Relaxed point defects in Ba2Sb2O7 (Imma)

Each is one defect in a periodic cell, named by the atoms that it adds and removes. Nearby atoms may have rearranged, and its site needn't be the most stable one. Unless it was free, the lattice is the bulk crystal's, which may come from another functional.

One interstitial Sb atom (Ba16O56Sb17, charge +4, atomic moments summing to 0.8 μB), loosely relaxed in r2SCAN:
89
Lattice="7.6886 0 -7.9891 7.6886 0 7.9891 7.6886 -10.6183 0" pbc="T T T"
O 13.073 -6.519 -7.219
O 11.533 -4.024 -6.64
Sb 13.469 -8.031 -5.956
O 7.74 -0.909 -5.649
Ba 9.472 -2.67 -5.487
O 11.534 -7.98 -5.234
O 13.853 -9.391 -4.603
O 16.89 -9.317 -4.552
O 9.207 -6.64 -4.559
O 13.862 -6.641 -4.558
Ba 11.536 -5.331 -4.11
Sb 15.39 -10.574 -4.006
Sb 15.363 -5.384 -4.009
Ba 3.845 -0.026 -3.946
O 6.21 -1.275 -3.508
O 9.185 -4.086 -3.299
O 13.883 -4.087 -3.299
O 9.182 -1.255 -3.3
O 11.533 -2.669 -2.814
O 15.283 -9.718 -2.326
O 7.598 -6.243 -2.328
O 15.47 -6.243 -2.329
Sb 6.023 -2.671 -2.2
Ba 17.281 -8.078 -2.057
Ba 9.591 -7.882 -2.058
Ba 13.477 -7.882 -2.057
Sb 13.393 -2.67 -1.95
Sb 9.674 -2.669 -1.95
O 19.222 -9.802 -1.73
O 11.535 -6.154 -1.733
O 11.533 -9.55 -1.629
O 7.749 -2.672 -1.233
O 15.319 -2.672 -1.234
O 5.285 -3.995 -0.687
O 2.4 -1.356 -0.691
O 5.29 -1.357 -0.69
O 10.047 -4.041 -0.571
O 13.022 -4.04 -0.57
O 10.045 -1.298 -0.571
O 13.023 -1.297 -0.572
Sb 3.845 -2.673 -0.242
Sb 19.222 -10.615 -0.006
Ba 7.72 -5.336 0.007
Sb 11.535 -5.345 -0.006
Ba 15.347 -5.337 0.005
Ba 7.72 -0.006 0.005
Ba 15.347 -0.005 0.006
Sb 11.532 -10.361 0.056
Sb 19.223 -5.597 0.051
O 17.727 -9.302 0.565
O 20.717 -9.301 0.564
O 10.041 -6.66 0.561
O 13.029 -6.66 0.561
O 9.992 -9.443 0.777
O 13.074 -9.443 0.776
O 17.683 -6.521 0.768
O 7.688 -7.979 1.276
O 15.38 -7.979 1.276
O 3.845 -1.329 1.348
O 11.534 -4.452 1.677
O 11.534 -0.89 1.677
Ba 9.619 -2.671 1.86
Ba 13.448 -2.67 1.86
Sb 17.288 -8.031 2.034
Sb 9.598 -7.927 2.036
Sb 13.469 -7.927 2.036
O 7.637 -4.43 2.338
O 15.43 -4.43 2.339
O 7.639 -0.909 2.34
Ba 5.907 -2.671 2.503
O 11.534 -7.978 2.758
O 16.903 -9.39 3.387
O 13.866 -9.317 3.436
O 9.213 -6.563 3.383
O 13.855 -6.564 3.384
Ba 3.845 -0.002 3.883
Sb 15.366 -10.574 3.982
Sb 15.392 -5.384 3.981
Ba 11.533 -5.318 4.045
O 9.17 -4.071 4.486
O 13.897 -4.071 4.487
O 9.169 -1.275 4.48
O 6.197 -1.255 4.689
O 11.534 -2.672 5.548
O 15.474 -9.718 5.663
Sb 9.355 -2.671 5.788
Ba 13.475 -8.079 5.931
O 11.535 -6.41 6.359
O 10.093 -3.994 7.301

One interstitial Sb atom (Ba16O56Sb17, charge +2, atomic moments summing to 0.8 μB), loosely relaxed in r2SCAN:
89
Lattice="7.6886 0 -7.9891 7.6886 0 7.9891 7.6886 -10.6183 0" pbc="T T T"
O 11.536 -4.611 -6.391
Sb 13.478 -8.039 -5.984
O 7.785 -0.952 -5.648
Ba 9.587 -2.667 -5.443
O 11.534 -7.967 -5.283
O 13.873 -9.375 -4.594
O 16.891 -9.335 -4.608
O 13.859 -6.619 -4.615
Sb 15.39 -10.59 -4.014
Ba 11.534 -5.393 -3.965
Sb 15.362 -5.368 -4.014
Ba 3.845 -0.02 -3.968
O 6.214 -1.271 -3.507
O 9.193 -4.091 -3.292
O 13.875 -4.092 -3.291
O 9.189 -1.247 -3.293
O 11.534 -2.668 -2.784
O 15.311 -9.719 -2.333
O 7.626 -6.24 -2.334
O 15.44 -6.242 -2.334
Sb 5.878 -2.671 -2.199
Ba 17.262 -8.071 -2.014
Ba 9.574 -7.888 -2.009
Ba 13.492 -7.889 -2.012
Sb 9.637 -2.669 -1.937
Sb 13.43 -2.67 -1.937
O 11.533 -9.535 -1.697
O 19.223 -9.725 -1.613
O 11.534 -6.232 -1.621
O 7.682 -2.672 -1.266
O 15.385 -2.672 -1.264
O 5.223 -4.04 -0.738
O 2.464 -1.311 -0.738
O 5.227 -1.308 -0.739
O 10.033 -4.04 -0.567
O 13.034 -4.04 -0.566
O 10.032 -1.299 -0.566
O 13.037 -1.299 -0.566
Sb 11.533 -10.288 0.023
Sb 19.223 -5.676 0.019
Ba 7.671 -5.28 -0.003
Sb 11.534 -5.315 0.041
Ba 15.397 -5.283 -0.007
Ba 7.671 -0.064 -0.005
Ba 15.397 -0.063 -0.006
Sb 11.535 -0.028 0.047
Sb 3.847 -2.677 0.084
O 5.42 -6.715 0.547
O 17.649 -6.716 0.548
O 17.687 -9.424 0.641
O 20.758 -9.423 0.641
O 9.958 -9.251 0.556
O 13.109 -9.252 0.555
O 10 -6.541 0.632
O 13.067 -6.541 0.632
O 7.688 -7.98 1.257
O 15.379 -7.981 1.257
O 3.845 -0.734 1.608
O 11.534 -4.374 1.693
O 11.534 -0.972 1.696
Ba 9.591 -2.673 1.928
Ba 13.475 -2.671 1.928
Sb 17.278 -8.04 2.006
Sb 9.588 -7.919 2.006
Sb 13.479 -7.92 2.005
O 7.591 -4.385 2.341
O 15.477 -4.385 2.339
O 7.594 -0.952 2.341
Ba 5.793 -2.668 2.547
O 11.534 -7.99 2.707
O 16.883 -9.376 3.395
O 13.864 -9.336 3.381
O 9.193 -6.577 3.388
O 13.875 -6.577 3.388
O 16.896 -6.62 3.374
Ba 11.534 -10.555 4.03
Sb 15.365 -10.591 3.976
Sb 15.394 -5.367 3.974
Ba 11.533 -5.323 4.019
O 9.166 -4.074 4.487
O 13.901 -4.073 4.486
O 9.164 -1.272 4.484
O 6.189 -1.248 4.697
O 11.533 -2.673 5.185
O 15.445 -9.719 5.656
Sb 9.5 -2.672 5.791
Ba 13.494 -8.072 5.974
O 11.534 -6.427 6.29
O 10.158 -4.041 7.253

O in place of one Ba atom (Ba15O57Sb16, charge -2), loosely relaxed in r2SCAN:
88
Lattice="7.6886 0 -7.9891 7.6886 0 7.9891 7.6886 -10.6183 0" pbc="T T T"
Sb 11.547 -5.287 -7.95
O 11.651 -4.28 -6.341
Sb 13.472 -7.958 -5.999
Ba 9.641 -2.688 -6.042
O 7.648 -1.07 -5.739
O 11.596 -7.965 -5.12
O 16.798 -9.435 -4.787
O 13.894 -6.557 -4.653
O 13.924 -9.362 -4.645
O 9.206 -6.617 -4.463
Sb 7.696 -0.079 -4.133
Ba 11.535 -5.287 -4.024
Ba 3.865 -0.002 -3.991
Ba 19.105 -10.449 -3.91
O 9.186 -4.04 -3.371
O 13.84 -3.953 -3.448
O 6.189 -1.313 -3.45
O 9.193 -1.285 -3.43
O 11.522 -2.638 -2.744
O 15.377 -6.076 -2.406
O 15.142 -9.972 -2.346
O 7.627 -6.245 -2.303
Ba 13.606 -7.918 -2.145
Ba 9.622 -7.95 -1.977
Sb 5.779 -2.651 -2.008
Sb 9.614 -2.653 -1.992
Sb 13.461 -2.653 -1.992
O 15.997 -8.834 -1.924
O 11.594 -9.654 -1.66
O 11.596 -6.241 -1.687
O 19.241 -9.745 -1.574
O 7.702 -2.662 -1.257
O 15.393 -2.655 -1.245
O 13.079 -4.075 -0.614
O 5.379 -4.027 -0.627
O 10.052 -4.05 -0.621
O 17.718 -4 -0.57
O 2.37 -1.259 -0.6
O 5.386 -1.253 -0.615
O 10.031 -1.305 -0.569
O 13.065 -1.327 -0.564
Ba 15.529 -5.554 -0.052
Sb 11.573 -10.585 -0.006
Ba 15.519 -10.45 0.044
Ba 7.703 -5.292 0.019
Sb 11.563 -5.34 -0.017
Sb 11.549 -0.022 0.057
O 10.031 -9.327 0.549
O 10.043 -6.62 0.508
O 20.751 -9.355 0.646
O 13.084 -9.342 0.632
O 5.363 -6.578 0.621
O 13.082 -6.587 0.619
O 17.82 -9.423 0.876
O 17.81 -6.472 0.909
O 7.679 -7.963 1.16
O 15.424 -7.958 1.383
O 11.486 -4.467 1.675
O 11.623 -1.018 1.678
O 3.812 -0.851 1.682
Sb 9.587 -7.956 1.934
Ba 13.468 -2.829 1.935
Sb 13.459 -7.959 2.018
Ba 9.636 -2.638 2.011
Ba 5.783 -2.489 2.015
Sb 17.35 -7.965 2.111
O 15.44 -4.473 2.322
O 7.64 -4.258 2.314
O 7.755 -0.867 2.388
O 11.495 -7.963 2.703
O 9.135 -6.481 3.159
O 13.829 -9.346 3.4
O 13.825 -6.578 3.409
O 16.904 -9.319 3.513
Sb 7.694 -5.242 3.934
Sb 15.36 -10.568 4.048
Sb 15.36 -5.334 4.02
Ba 11.413 -5.457 4.081
O 9.213 -3.948 4.539
O 13.848 -4.053 4.585
O 6.16 -1.215 4.642
O 9.193 -1.205 4.679
O 11.536 -2.638 5.242
O 15.308 -9.602 5.681
Sb 9.619 -2.64 6.003
Ba 13.291 -7.938 6.092
O 11.437 -6.226 6.42
Ba 7.698 -0.007 7.955

O in place of one Ba atom (Ba15O57Sb16, charge -4), loosely relaxed in r2SCAN:
88
Lattice="7.6886 0 -7.9891 7.6886 0 7.9891 7.6886 -10.6183 0" pbc="T T T"
O 11.71 -4.265 -6.354
Sb 13.481 -7.971 -6.057
Ba 9.624 -2.775 -6.076
O 7.674 -1.126 -5.758
O 11.623 -7.968 -5.138
O 16.816 -9.464 -4.882
O 13.926 -9.419 -4.778
O 13.923 -6.526 -4.774
O 9.266 -6.623 -4.395
Sb 7.702 -0.128 -4.146
Ba 11.579 -5.31 -4.035
Ba 3.9 -0.01 -4.024
Ba 19.086 -10.5 -3.942
O 13.854 -3.968 -3.457
O 6.161 -1.424 -3.542
O 9.226 -1.399 -3.517
O 9.201 -4.11 -3.354
O 11.538 -2.662 -2.759
O 15.336 -9.937 -2.506
O 15.484 -6.146 -2.549
Ba 13.711 -7.968 -2.275
O 7.642 -6.301 -2.269
Ba 9.678 -7.964 -1.974
Sb 5.79 -2.671 -2.038
Sb 9.619 -2.676 -2.022
Sb 13.474 -2.65 -2.024
O 11.637 -9.68 -1.681
O 11.657 -6.244 -1.682
O 19.138 -9.718 -1.602
O 7.708 -2.691 -1.29
O 15.403 -2.632 -1.279
O 15.503 -7.924 -0.765
O 10.055 -4.059 -0.636
O 5.394 -4.028 -0.633
O 13.075 -4.048 -0.617
O 5.395 -1.257 -0.646
O 10.041 -1.309 -0.603
O 13.076 -1.283 -0.634
O 2.37 -1.249 -0.642
Ba 15.545 -10.23 -0.087
Ba 15.529 -5.635 -0.115
Sb 11.585 -10.594 -0.021
Sb 3.867 -5.289 0.028
Ba 7.72 -5.32 0.021
Sb 11.58 -5.34 -0.014
Ba 0.024 -0.006 -0.009
Sb 11.55 -0.018 0.024
O 10.054 -9.329 0.494
O 10.068 -6.636 0.469
O 20.748 -9.345 0.553
O 5.369 -6.591 0.559
O 13.047 -9.371 0.712
O 13.05 -6.536 0.743
O 17.862 -9.45 0.949
O 17.849 -6.428 0.99
O 7.691 -7.975 1.089
O 11.688 -1.035 1.635
O 15.421 -7.974 1.7
O 11.44 -4.418 1.661
O 3.767 -0.901 1.651
Sb 9.6 -7.975 1.896
Ba 13.496 -2.883 1.926
Ba 9.621 -2.543 1.916
Ba 5.822 -2.422 1.892
Sb 13.456 -7.965 2.063
Sb 17.361 -7.958 2.147
O 15.436 -4.549 2.342
O 7.655 -4.178 2.262
O 7.756 -0.764 2.325
O 11.482 -7.974 2.722
O 9.141 -6.442 3.034
O 13.78 -9.352 3.478
O 13.784 -6.6 3.495
O 16.964 -9.319 3.576
Sb 7.712 -5.21 3.857
Sb 15.373 -10.541 4.03
Sb 15.368 -5.393 4.044
Ba 11.388 -5.451 4.061
O 9.227 -3.918 4.494
O 13.852 -4.119 4.606
O 6.182 -1.23 4.59
O 9.201 -1.205 4.63
O 11.543 -2.655 5.227
O 15.325 -9.623 5.7
Ba 13.278 -7.959 6.04
Sb 9.628 -2.635 5.968
O 11.438 -6.22 6.403
O 10.056 -3.99 7.396

O in place of one Ba atom (Ba15O57Sb16, charge -1, atomic moments summing to 0.9 μB), loosely relaxed in r2SCAN:
88
Lattice="7.6886 0 -7.9891 7.6886 0 7.9891 7.6886 -10.6183 0" pbc="T T T"
Sb 11.537 -5.305 -7.947
O 13.041 -6.588 -7.348
O 11.628 -4.293 -6.341
Sb 13.464 -7.963 -5.971
Ba 9.628 -2.669 -6.041
O 7.587 -1.108 -5.719
O 11.579 -7.978 -5.116
O 16.826 -9.485 -4.851
O 13.949 -9.353 -4.569
O 13.867 -6.58 -4.614
O 9.188 -6.615 -4.47
Sb 7.717 -0.068 -4.159
Ba 11.519 -5.293 -4.025
Ba 19.132 -10.469 -3.903
O 6.179 -3.957 -3.439
O 9.177 -4.017 -3.383
O 13.858 -4.049 -3.359
O 9.173 -1.247 -3.398
O 6.254 -1.113 -3.251
O 11.515 -2.639 -2.754
O 15.548 -9.645 -2.397
O 15.446 -6.289 -2.43
O 7.595 -6.211 -2.309
O 16.455 -8.649 -2.145
Ba 9.578 -7.957 -2.002
Ba 13.506 -7.92 -1.99
Sb 9.608 -2.66 -1.986
Sb 13.456 -2.661 -1.994
Sb 5.783 -2.635 -1.981
O 11.586 -9.679 -1.681
O 11.577 -6.256 -1.692
O 19.156 -9.694 -1.546
O 7.701 -2.651 -1.227
O 15.385 -2.657 -1.231
O 10.041 -4.058 -0.623
O 13.049 -4.067 -0.604
O 5.372 -4.042 -0.637
O 2.355 -1.252 -0.607
O 5.381 -1.259 -0.57
O 10.004 -1.301 -0.573
O 13.047 -1.295 -0.607
Ba 15.54 -5.486 -0.091
Sb 11.553 -10.589 -0.007
Ba 15.481 -10.47 0.038
Ba 7.689 -5.303 0.035
Sb 11.538 -5.345 -0.019
Ba 15.377 -0.008 -0.001
Sb 11.523 -0.022 0.064
O 10.028 -9.316 0.513
O 10.025 -6.624 0.495
O 13.08 -9.323 0.594
O 13.08 -6.586 0.59
O 20.732 -9.378 0.693
O 17.77 -9.441 0.877
O 17.785 -6.494 0.878
O 7.665 -7.975 1.178
O 15.407 -7.961 1.334
O 11.463 -4.49 1.681
O 11.601 -1.05 1.663
O 3.81 -0.841 1.688
Sb 9.596 -7.964 1.915
Ba 13.451 -2.858 1.879
Sb 13.456 -7.95 2.009
Ba 9.615 -2.673 2.04
Ba 5.765 -2.523 2.024
Sb 17.327 -7.961 2.102
O 15.441 -4.472 2.303
O 7.741 -0.864 2.346
O 7.622 -4.303 2.356
O 11.5 -7.97 2.684
O 9.149 -6.52 3.17
O 13.832 -9.344 3.383
O 13.818 -6.564 3.395
O 16.879 -9.315 3.51
Sb 15.352 -10.585 4.027
Sb 7.698 -5.314 3.962
Sb 15.351 -5.312 4.008
Ba 11.545 -0.003 3.965
Ba 11.42 -5.45 4.095
O 9.197 -4.001 4.595
O 6.167 -1.269 4.595
O 9.184 -1.237 4.643
O 11.551 -2.607 5.236
O 15.281 -9.655 5.681
Sb 9.618 -2.635 6.003
Ba 13.296 -7.947 6.118
O 11.417 -6.258 6.428
O 10.042 -3.986 7.42

O in place of one Ba atom (Ba15O57Sb16, charge -3, atomic moments summing to 0.8 μB), loosely relaxed in r2SCAN:
88
Lattice="7.6886 0 -7.9891 7.6886 0 7.9891 7.6886 -10.6183 0" pbc="T T T"
O 11.685 -4.259 -6.36
Sb 13.478 -7.97 -6.036
Ba 9.631 -2.726 -6.046
O 7.658 -1.081 -5.718
O 11.607 -7.97 -5.147
O 16.828 -9.449 -4.874
O 13.91 -9.388 -4.722
O 13.91 -6.548 -4.724
O 9.231 -6.635 -4.438
Ba 11.56 -5.319 -4.054
Sb 7.704 -0.08 -4.107
Ba 19.096 -10.485 -3.931
O 13.851 -3.979 -3.457
O 6.166 -1.367 -3.489
O 9.219 -1.372 -3.486
O 9.2 -4.099 -3.367
O 11.54 -2.663 -2.767
O 15.387 -9.844 -2.479
O 15.442 -6.132 -2.499
O 7.63 -6.286 -2.292
Ba 13.669 -7.963 -2.187
Ba 9.655 -7.968 -1.995
Sb 5.786 -2.667 -2.034
Sb 9.625 -2.681 -2.023
Sb 13.473 -2.653 -2.028
O 11.631 -9.678 -1.695
O 11.637 -6.245 -1.702
O 19.141 -9.714 -1.59
O 7.712 -2.681 -1.286
O 15.402 -2.643 -1.281
O 15.698 -7.96 -0.657
O 10.058 -4.067 -0.641
O 5.394 -4.03 -0.638
O 13.077 -4.049 -0.625
O 5.39 -1.262 -0.638
O 10.053 -1.331 -0.597
O 13.08 -1.286 -0.638
O 2.37 -1.249 -0.644
Ba 15.544 -10.405 -0.084
Ba 15.538 -5.517 -0.098
Sb 11.58 -10.59 -0.032
Sb 3.867 -5.286 0.028
Ba 7.717 -5.315 0.015
Sb 11.581 -5.345 -0.031
Ba 0.022 -0.007 -0.01
Sb 11.553 -0.027 0.025
O 10.053 -9.319 0.487
O 10.064 -6.634 0.471
O 20.745 -9.35 0.584
O 5.367 -6.587 0.585
O 13.075 -9.362 0.652
O 13.079 -6.572 0.653
O 17.842 -9.481 0.944
O 17.838 -6.429 0.968
O 7.685 -7.972 1.109
O 15.415 -7.97 1.544
O 11.675 -1.047 1.632
O 3.785 -0.872 1.65
O 11.474 -4.45 1.653
Sb 9.597 -7.969 1.895
Ba 9.63 -2.598 1.943
Ba 5.81 -2.452 1.927
Sb 13.451 -7.967 2.026
Ba 13.49 -2.858 1.953
Sb 17.355 -7.966 2.11
O 15.442 -4.517 2.333
O 7.644 -4.22 2.283
O 7.759 -0.804 2.331
O 11.493 -7.969 2.692
O 9.14 -6.456 3.069
O 13.801 -9.348 3.432
O 13.8 -6.595 3.441
O 16.927 -9.311 3.54
Sb 7.703 -5.236 3.882
Sb 15.369 -10.559 4.022
Ba 19.253 -10.617 3.95
Sb 15.365 -5.38 4.025
Ba 11.4 -5.457 4.06
O 9.218 -3.942 4.507
O 13.854 -4.093 4.587
O 6.174 -1.238 4.584
O 9.201 -1.217 4.623
O 11.54 -2.654 5.22
O 15.319 -9.64 5.686
Sb 9.626 -2.635 5.966
Ba 13.285 -7.968 6.052
O 11.448 -6.224 6.406
O 10.056 -3.984 7.393

O in place of one Ba atom (Ba15O57Sb16, charge +1, atomic moments summing to 0.9 μB), loosely relaxed in r2SCAN:
88
Lattice="7.6886 0 -7.9891 7.6886 0 7.9891 7.6886 -10.6183 0" pbc="T T T"
Sb 11.534 -5.295 -7.946
Ba 7.696 -0.017 -7.918
O 13.036 -6.572 -7.341
O 11.624 -4.271 -6.354
Sb 13.461 -7.969 -5.986
Ba 9.598 -2.65 -6.017
O 7.551 -1.077 -5.568
O 11.574 -7.969 -5.154
O 16.883 -9.495 -4.903
O 13.918 -9.327 -4.577
O 13.918 -6.613 -4.574
O 9.202 -6.606 -4.493
Sb 15.428 -10.564 -4.065
Ba 11.554 -5.293 -4.038
Ba 19.175 -10.503 -3.886
O 6.221 -3.862 -3.495
O 9.187 -3.981 -3.424
O 9.181 -1.158 -3.276
O 14.004 -4.422 -2.989
O 6.317 -0.89 -2.982
O 11.559 -2.702 -2.763
O 16.523 -7.968 -2.711
O 15.725 -9.168 -2.456
O 15.729 -6.763 -2.456
O 7.598 -6.16 -2.324
Ba 9.542 -7.967 -2.005
Sb 9.619 -2.669 -1.98
Sb 13.484 -2.702 -1.978
Sb 5.795 -2.616 -1.979
Ba 13.359 -7.967 -1.934
O 11.547 -9.716 -1.692
O 11.546 -6.22 -1.692
O 19.062 -9.607 -1.53
O 7.7 -2.682 -1.201
O 15.389 -2.641 -1.198
O 5.352 -4.12 -0.733
O 13.043 -1.209 -0.717
O 10.031 -4.056 -0.611
O 2.341 -1.263 -0.61
O 10.044 -1.313 -0.571
O 13.017 -4.004 -0.524
O 5.324 -1.323 -0.519
Ba 15.481 -10.493 -0.168
Ba 15.479 -5.451 -0.164
Sb 11.526 -10.597 -0.003
Sb 11.525 -5.338 -0.003
Sb 11.533 -0.025 0.047
Ba 7.697 -5.294 0.066
O 10.026 -9.304 0.476
O 10.026 -6.629 0.477
O 13.077 -9.343 0.573
O 13.073 -6.593 0.574
O 20.724 -9.367 0.651
O 17.761 -9.452 0.854
O 17.763 -6.488 0.85
O 7.667 -7.965 1.186
O 15.409 -7.968 1.3
O 11.619 -1.048 1.641
O 11.456 -4.496 1.708
O 3.768 -0.815 1.709
Sb 9.628 -7.967 1.89
Ba 13.458 -2.843 1.88
Ba 5.77 -2.472 1.89
Sb 13.468 -7.968 1.997
Ba 9.596 -2.668 1.991
Sb 17.307 -7.969 2.093
O 15.445 -4.509 2.241
O 7.752 -0.8 2.242
O 7.547 -4.246 2.418
O 11.52 -7.967 2.675
O 9.197 -6.441 3.088
O 13.845 -9.357 3.394
O 13.846 -6.572 3.388
O 16.89 -9.326 3.501
Sb 7.74 -5.373 3.923
Sb 15.366 -5.295 3.975
Sb 7.677 -0.018 3.977
Ba 11.556 -0.022 3.953
Ba 11.492 -5.433 4.102
O 6.222 -1.453 4.498
O 9.186 -1.338 4.562
O 9.182 -4.154 4.704
O 11.559 -2.612 5.226
O 15.287 -9.777 5.67
Sb 9.617 -2.648 6.008
Ba 13.357 -7.968 6.075
O 11.367 -6.334 6.456
O 10.043 -4.008 7.414

O in place of one Sb atom (Ba16O57Sb15, charge +1, atomic moments summing to 1.8 μB), loosely relaxed in r2SCAN:
88
Lattice="7.6886 0 -7.9891 7.6886 0 7.9891 7.6886 -10.6183 0" pbc="T T T"
Ba 15.411 -10.603 -7.878
O 11.405 -4.329 -6.336
Sb 13.425 -7.862 -6.074
Ba 9.547 -2.58 -5.759
O 11.546 -7.974 -5.269
O 17.193 -9.252 -4.7
O 13.896 -6.557 -4.664
O 13.637 -9.23 -4.481
O 7.169 -1.579 -4.231
O 15.011 -9.65 -4.144
Sb 7.727 -5.332 -3.998
Ba 11.568 -5.341 -4.022
Ba 11.543 -0.031 -3.982
O 9.233 -4.117 -3.366
O 13.914 -4.074 -3.375
O 6.196 -4.086 -3.342
O 9.333 -1.365 -3.302
O 6.21 -1.314 -3.32
O 15.118 -9.669 -2.835
O 11.608 -2.728 -2.748
O 15.405 -6.293 -2.388
O 7.709 -6.281 -2.344
Ba 17.311 -8.008 -2.246
Ba 9.616 -8.008 -2.063
Sb 9.661 -2.706 -1.981
Sb 13.492 -2.664 -2.032
Sb 5.752 -2.799 -1.91
Ba 13.413 -7.847 -1.785
O 11.634 -9.687 -1.687
O 11.502 -6.234 -1.664
O 19.212 -9.677 -1.632
O 7.685 -2.707 -1.204
O 15.377 -2.632 -1.213
O 5.37 -1.293 -0.654
O 2.315 -1.213 -0.666
O 10.043 -4.052 -0.587
O 13.069 -4.057 -0.634
O 17.692 -4 -0.602
O 10.062 -1.311 -0.554
O 13.082 -1.255 -0.646
O 5.325 -4.102 -0.535
Ba 7.713 -0.014 -0.195
Sb 11.542 -10.611 -0.025
Ba 7.712 -5.336 0.006
Sb 11.554 -5.303 -0.01
Ba 15.45 -5.326 -0.022
Sb 19.134 -5.307 0.004
Sb 11.546 -0.011 0.005
O 10.057 -9.291 0.499
O 13.079 -9.364 0.609
O 17.704 -9.418 0.646
O 20.767 -9.35 0.64
O 10.05 -6.55 0.595
O 13.073 -6.557 0.596
O 17.706 -6.629 0.598
O 5.311 -6.53 0.562
O 7.672 -7.988 1.248
O 15.39 -8 1.201
O 11.567 -4.333 1.634
O 3.801 -0.935 1.62
Ba 13.478 -2.741 1.702
O 11.65 -0.953 1.659
Sb 13.504 -7.963 1.997
Sb 17.299 -8 1.986
Sb 9.709 -7.926 1.965
Ba 5.758 -2.647 1.985
Ba 9.591 -2.615 1.977
O 7.678 -0.825 2.231
O 15.406 -4.37 2.339
O 7.697 -4.331 2.329
O 11.649 -7.854 2.709
O 9.232 -6.509 3.33
O 13.897 -9.315 3.431
O 16.886 -9.343 3.428
O 13.932 -6.566 3.359
O 16.903 -6.611 3.359
Sb 7.728 -5.298 3.968
Ba 11.572 -5.283 3.985
Ba 11.472 -0.071 4.014
Sb 7.677 -0.009 3.975
O 6.211 -1.321 4.529
O 9.171 -1.316 4.546
O 9.212 -4.041 4.624
O 11.548 -2.67 5.267
O 15.364 -9.799 5.723
Ba 13.44 -7.954 5.938
Sb 9.598 -2.647 5.992
O 11.447 -6.243 6.327

O in place of one Sb atom (Ba16O57Sb15, charge +3), loosely relaxed in r2SCAN:
88
Lattice="7.6886 0 -7.9891 7.6886 0 7.9891 7.6886 -10.6183 0" pbc="T T T"
Ba 15.345 -10.575 -7.95
O 11.45 -4.298 -6.34
Ba 9.582 -2.666 -6.175
Sb 13.39 -7.888 -6.051
O 11.482 -7.922 -5.251
O 13.684 -9.249 -4.705
O 13.86 -6.528 -4.655
O 16.972 -9.162 -4.424
O 15.683 -9.707 -4.109
Ba 11.51 -5.282 -4.028
Ba 3.881 -0.065 -3.973
Ba 11.536 -0.065 -3.996
O 7.7 -1.706 -3.939
O 9.19 -4.071 -3.38
O 13.863 -4.039 -3.368
O 8.927 -1.355 -3.26
O 6.514 -1.315 -3.226
O 15.556 -9.657 -2.795
O 11.495 -2.644 -2.753
O 15.393 -6.298 -2.397
O 7.65 -6.228 -2.356
Ba 13.438 -7.975 -2.13
Ba 9.602 -7.94 -2.111
Sb 13.464 -2.638 -2.019
Sb 5.762 -2.791 -1.921
Sb 9.619 -2.803 -1.918
O 19.159 -9.695 -1.689
Ba 17.361 -7.86 -1.748
O 11.628 -6.252 -1.696
O 11.506 -9.657 -1.646
O 7.693 -2.781 -1.157
O 15.372 -2.615 -1.215
O 5.355 -1.265 -0.695
O 10.016 -1.304 -0.655
O 10.059 -4.127 -0.574
O 13.055 -4.004 -0.61
O 17.69 -4.015 -0.615
O 2.308 -1.251 -0.632
O 13.048 -1.247 -0.636
O 5.341 -4.07 -0.527
Ba 7.686 -0.019 -0.16
Sb 19.209 -10.611 -0.024
Ba 7.686 -5.361 0.019
Sb 11.607 -5.331 -0.027
Ba 15.352 -5.335 -0.03
Sb 19.18 -5.285 0.019
Sb 3.842 -0.002 -0.016
O 20.703 -9.304 0.548
O 10.073 -6.579 0.485
O 13.055 -9.391 0.6
O 17.693 -9.361 0.604
O 13.055 -6.622 0.583
O 17.704 -6.569 0.634
O 5.319 -6.531 0.593
O 9.98 -9.404 0.709
O 7.703 -7.993 1.247
O 15.379 -8.01 1.202
O 11.604 -4.377 1.631
O 3.815 -0.962 1.625
O 11.565 -0.923 1.634
Ba 13.436 -2.685 1.841
Sb 9.651 -7.848 1.878
Sb 13.464 -7.999 1.976
Sb 17.268 -7.985 2.009
Ba 5.785 -2.634 1.993
Ba 9.61 -2.645 2.001
O 7.699 -0.843 2.245
O 7.689 -4.336 2.341
O 15.363 -4.349 2.322
O 11.501 -7.981 2.718
O 13.859 -6.597 3.342
O 9.191 -6.53 3.269
O 13.85 -9.351 3.406
O 16.901 -9.353 3.422
O 16.842 -6.593 3.372
Sb 7.669 -5.292 3.979
Ba 11.523 -5.318 3.975
Sb 15.356 -5.314 3.965
Sb 7.695 -0.006 3.97
O 9.197 -1.303 4.545
O 9.19 -4.049 4.615
O 13.846 -4.049 4.593
O 6.18 -1.291 4.551
O 11.568 -2.651 5.237
O 15.378 -9.766 5.692
Ba 13.445 -7.979 5.896
Sb 9.595 -2.646 5.97
O 11.541 -6.201 6.343
